Crystal record: HfSnMnN (Cmcm)

This crystal was derived from HfTiZnN (Cmcm; itself a constructed crystal) by replacing Ti by Sn, then replacing Zn by Mn.

We optimised the atoms and lattice with plane-wave r2SCAN+rVV10 in our DFT code, keeping the symmetry. We then ran the hybrid HSE06 (our DFT code) and the hybrid HISS (our DFT code) on the result. For comparison we relaxed it with rVV10 (our DFT code).

Computing times, on virtual CPUs of a shared AMD EPYC server
Method | k-points | One run
r2SCAN+rVV10 (our DFT code) | 11×9×11 | 80 s on 2 CPUs
r2SCAN+rVV10 (VASP) | 11×9×11 | not given
rVV10 (our DFT code) | 11×9×11 | 88 s on 1 CPU
MS-B86bl (VASP) | 11×9×11 | not given
r2SCAN+rVV10 (our DFT code, second run) | 11×9×11 | 78 s on 1 CPU
HSE06 (our DFT code) | 9×7×9 | 68 s on 12 CPUs
HISS (our DFT code) | 9×7×9 | 57 s on 12 CPUs
One run is the wall time to compute the 8-atom cell from scratch, at fixed geometry with those k-points, plus any analysis of its bands, orbitals and charges, which differs between methods.

The cell's proportions changed by 42% as it relaxed. A machine-learned potential finds that this structure, once disturbed, distorts and gains at least 42 meV per atom. The properties listed below are for a state with no moment on Mn. Bulk HfSnMnN was computed without spin, since parallel spins gain little or nothing in it. At its relaxed geometry under rVV10, an antiparallel start keeps its moments and ends about 10 meV per magnetic atom lower, which may be the k-mesh's error, so whether it is magnetic is left open. The formation energy's elemental references include antiferromagnetic fcc Mn. HSE06 tends to make a metal's bands too wide and its moments too large, so a GGA is often nearer to measurement. HISS tends to make a metal's bands too wide and its moments too large, so a GGA is often nearer to measurement. HISS is a doubly range-separated hybrid on PBE, with exact exchange only at middle range. The density of states is a broadened average over interpolated bands, and can be 20% or more from the value at the Fermi level itself.

The crystal is orthorhombic (Cmcm). Its primitive cell in extended XYZ format, in Å:
8
Lattice="3.0905 0 0 0 0 3.539 1.5453 -12.7236 0" pbc="T T T"
N 3.091 -9.209 2.654
N 1.545 -3.514 0.885
Sn 1.545 -4.861 2.654
Sn 3.091 -7.863 0.885
Mn 1.545 -0.506 2.654
Mn 3.091 -12.218 0.885
Hf 1.545 -10.612 2.654
Hf 3.091 -2.112 0.885

Formation energy (eV/atom): r2SCAN+rVV10 gives −0.028, rVV10 gives −0.109
Volume per atom (Å³): r2SCAN+rVV10 gives 17.40, rVV10 gives 18.35
Density of states at E_F (states/eV per atom): r2SCAN+rVV10 gives 0.77, HSE06 gives 0.49, rVV10 gives 0.87, HISS gives 0.43
Highest phonon at Γ (cm⁻¹): rVV10 gives 510

It has no band gap in r2SCAN+rVV10. It has none in HSE06 or HISS either.

At 0 K, rVV10 finds it unstable, with imaginary vibration at the zone centre (down to 204i cm⁻¹).